Relaxed surfaces of HgSb2O6 (P-31m)

Miller indices refer to the conventional cell with roughly a = 5.3 Å, c = 4.8 Å. A slab's termination, or an adsorbate's site, needn't be the most stable one. Unless it was free, the lattice is the bulk crystal's, which may come from another functional.

A (10-12) slab (5 Hg, 30 O and 10 Sb atoms), relaxed in r2SCAN+rVV10:
45
Lattice="5.2881 0 0 0 10.3727 0 0 0 24.7905" pbc="T T F"
O 2.152 0.942 7.042
O 2.944 4.283 7.3
O 4.298 9.414 7.737
Sb 2.209 2.67 7.949
Hg 2.458 6.253 8.062
O 1.695 8.315 8.245
O 0.481 3.041 8.515
Sb 2.701 10.124 8.598
O 4.626 6.85 9.118
O 3.212 1.631 9.248
Sb 5.278 8.728 9.31
O 1.016 0.005 9.595
O 1.599 5.383 10.099
O 3.629 9.397 10.225
Hg 5.223 2.132 10.395
O 4.215 4.452 10.626
Sb 5.22 6.123 10.88
O 0.666 7.95 11.035
O 1.962 2.913 11.462
Sb 2.598 4.791 11.701
O 3.572 6.535 11.966
O 4.365 1.354 12.258
Hg 2.644 8.614 12.395
O 0.923 5.501 12.533
O 1.716 0.319 12.824
Sb 2.69 2.064 13.09
O 3.326 3.942 13.328
O 4.622 9.277 13.755
Sb 0.068 0.732 13.91
O 1.073 2.403 14.164
Hg 0.065 4.723 14.396
O 1.659 7.831 14.566
O 3.689 1.472 14.691
O 4.272 6.85 15.195
O 2.077 5.223 15.543
Sb 0.01 8.499 15.48
O 0.662 0.005 15.672
Sb 2.587 7.104 16.192
O 4.807 3.814 16.276
O 3.593 8.912 16.545
Hg 2.831 0.602 16.728
Sb 3.079 4.184 16.841
O 0.99 7.813 17.053
O 2.344 2.572 17.491
O 3.136 5.913 17.748

A (10-11) slab (4 Hg, 24 O and 8 Sb atoms), relaxed in r2SCAN+rVV10:
36
Lattice="5.2881 0 0 2.6441 6.6839 0 0 0 26.6308" pbc="T T F"
O 6.919 6.518 7.155
O 3.338 2.573 7.341
Sb 2.786 0.871 7.929
O 4.391 5.784 7.887
Hg 5.151 3.516 8.272
O 0.992 1.418 8.558
Sb 2.693 6.314 8.779
O 1.934 4.491 9.179
O 3.725 0.558 9.606
O 4.278 3.312 10.473
O 3.393 6.037 10.625
Sb 2.623 4.248 11.043
O 1.644 2.532 11.316
Hg 2.632 0.387 11.707
O 6.264 4.923 11.93
Sb 5.273 3.21 12.187
O 4.623 1.37 12.586
O 3.61 4.137 12.786
O 1.678 0.226 13.845
O 5.953 2.992 14.045
Sb 5.303 1.152 14.443
O 6.956 6.123 14.701
Hg 2.656 3.976 14.924
O 3.644 1.83 15.315
Sb 2.665 0.115 15.588
O 4.54 5.009 16.006
O 1.01 1.05 16.158
O 1.563 3.805 17.025
O 5.998 6.555 17.451
Sb 5.239 4.732 17.851
O 4.296 2.945 18.073
Hg 5.425 0.846 18.358
Sb 2.502 3.491 18.702
O 3.541 5.262 18.744
O 1.951 1.789 19.289
O 6.301 4.528 19.476

A (11-22) slab (6 Hg, 36 O and 12 Sb atoms), relaxed in r2SCAN+rVV10:
54
Lattice="7.1879 0 0 0 9.1593 0 0 0 23.9049" pbc="T T F"
O 5.859 0 6.933
O 1.251 2.589 7.061
O 1.251 6.57 7.061
O 5.509 2.756 7.299
Hg 1.188 4.58 7.321
O 5.509 6.403 7.299
Sb 6.982 1.527 7.639
Sb 6.982 7.632 7.639
O 1.054 0 7.771
Hg 3.639 0 7.924
O 3.703 4.58 8.71
O 3.399 1.796 9.075
O 3.399 7.363 9.075
Sb 4.918 3.099 9.179
Sb 4.918 6.061 9.179
O 6.345 1.636 9.457
O 6.178 4.58 9.506
O 6.345 7.524 9.457
O 1.753 0 10.676
O 1.491 2.847 10.913
O 1.491 6.313 10.913
Sb 2.959 1.548 11.08
O 4.449 2.886 11.099
O 4.449 6.274 11.099
Sb 2.959 7.611 11.08
O 4.226 0 11.22
Hg 6.606 0 11.224
Hg 4.638 4.58 12.681
O 7.019 4.58 12.685
O 6.795 1.694 12.806
Sb 1.097 3.032 12.825
Sb 1.097 6.128 12.825
O 6.795 7.465 12.806
O 2.566 1.733 12.992
O 2.566 7.426 12.992
O 2.304 4.58 13.228
O 5.066 0 14.398
O 4.899 2.944 14.448
O 4.899 6.215 14.448
Sb 6.326 1.481 14.726
Sb 6.326 7.678 14.726
O 0.658 2.784 14.83
O 0.658 6.376 14.83
O 0.354 0 15.195
Hg 0.418 4.58 15.981
O 3.003 4.58 16.134
Sb 4.262 3.053 16.266
Sb 4.262 6.106 16.266
Hg 2.869 0 16.584
O 5.735 1.824 16.606
O 5.735 7.336 16.606
O 2.806 1.99 16.844
O 2.806 7.169 16.844
O 5.385 4.58 16.972

A (11-20) slab (4 Hg, 24 O and 8 Sb atoms), relaxed in r2SCAN+rVV10:
36
Lattice="4.8684 0 0 0 9.1593 0 0 0 24.1749" pbc="T T F"
O 1.851 2.605 6.712
O 1.851 6.554 6.712
Hg 1.963 4.58 6.981
O 1.27 0 7.428
Sb 2.274 1.495 8.196
Sb 2.274 7.665 8.196
O 3.523 0 8.602
O 3.428 2.817 9.056
O 3.428 6.343 9.056
O 1.247 1.685 9.842
O 1.247 7.475 9.842
O 1.367 4.58 10.069
Hg 4.788 0 10.834
Sb 2.433 3.075 10.754
Sb 2.433 6.084 10.754
O 3.54 4.58 11.441
O 3.491 1.693 11.727
O 3.491 7.466 11.727
O 1.377 2.886 12.447
O 1.377 6.273 12.447
O 1.329 0 12.734
Hg 0.081 4.58 13.341
Sb 2.435 1.504 13.421
Sb 2.435 7.655 13.421
O 3.502 0 14.106
O 3.621 2.895 14.333
O 3.621 6.264 14.333
O 1.44 1.763 15.119
O 1.44 7.396 15.119
O 1.345 4.58 15.573
Sb 2.595 3.085 15.979
Sb 2.595 6.074 15.979
O 3.599 4.58 16.747
Hg 2.905 0 17.194
O 3.017 1.974 17.462
O 3.017 7.185 17.462

A (10-11) slab (6 Hg, 36 O and 12 Sb atoms), relaxed in r2SCAN+rVV10 with the first 18 atoms held:
54
Lattice="5.2881 0 0 2.6441 6.6839 0 0 0 33.3022" pbc="T T F"
O 1.663 0.228 13.811
O 5.969 2.97 14.057
Sb 5.288 1.135 14.427
O 6.951 6.103 14.671
Hg 2.644 3.954 14.983
O 3.625 1.805 15.296
Sb 2.644 0.089 15.539
O 4.607 4.938 15.909
O 0.981 0.997 16.155
O 1.663 3.774 17.147
O 5.969 6.516 17.393
Sb 5.288 4.681 17.763
O 4.307 2.965 18.007
Hg 5.288 0.816 18.319
O 3.625 5.351 18.631
Sb 2.644 3.635 18.875
O 1.963 1.8 19.245
O 6.269 4.543 19.491
O 6.927 6.512 7.155
O 3.348 2.572 7.338
Sb 2.794 0.87 7.924
O 4.399 5.781 7.887
Hg 5.159 3.514 8.281
O 1.002 1.415 8.561
Sb 2.701 6.311 8.781
O 1.942 4.491 9.188
O 3.736 0.565 9.6
O 4.288 3.322 10.481
O 3.396 6.042 10.63
Sb 2.631 4.252 11.057
O 1.648 2.54 11.325
Hg 2.638 0.394 11.68
O 6.27 4.931 11.938
Sb 5.279 3.221 12.201
O 4.617 1.379 12.576
O 3.613 4.134 12.801
O 4.319 0.636 20.501
O 3.315 3.391 20.726
Sb 2.653 1.55 21.102
O 4.306 6.523 21.364
Hg 5.295 4.377 21.622
O 0.996 2.231 21.977
Sb 5.301 0.519 22.246
O 7.18 5.412 22.673
O 3.644 1.448 22.821
O 4.197 4.206 23.702
O 0.702 0.279 24.114
Sb 2.587 5.143 24.522
O 1.642 3.356 24.742
Hg 2.773 1.256 25.021
Sb 5.138 3.901 25.378
O 6.177 5.673 25.415
O 4.584 2.199 25.964
O 3.649 4.943 26.147
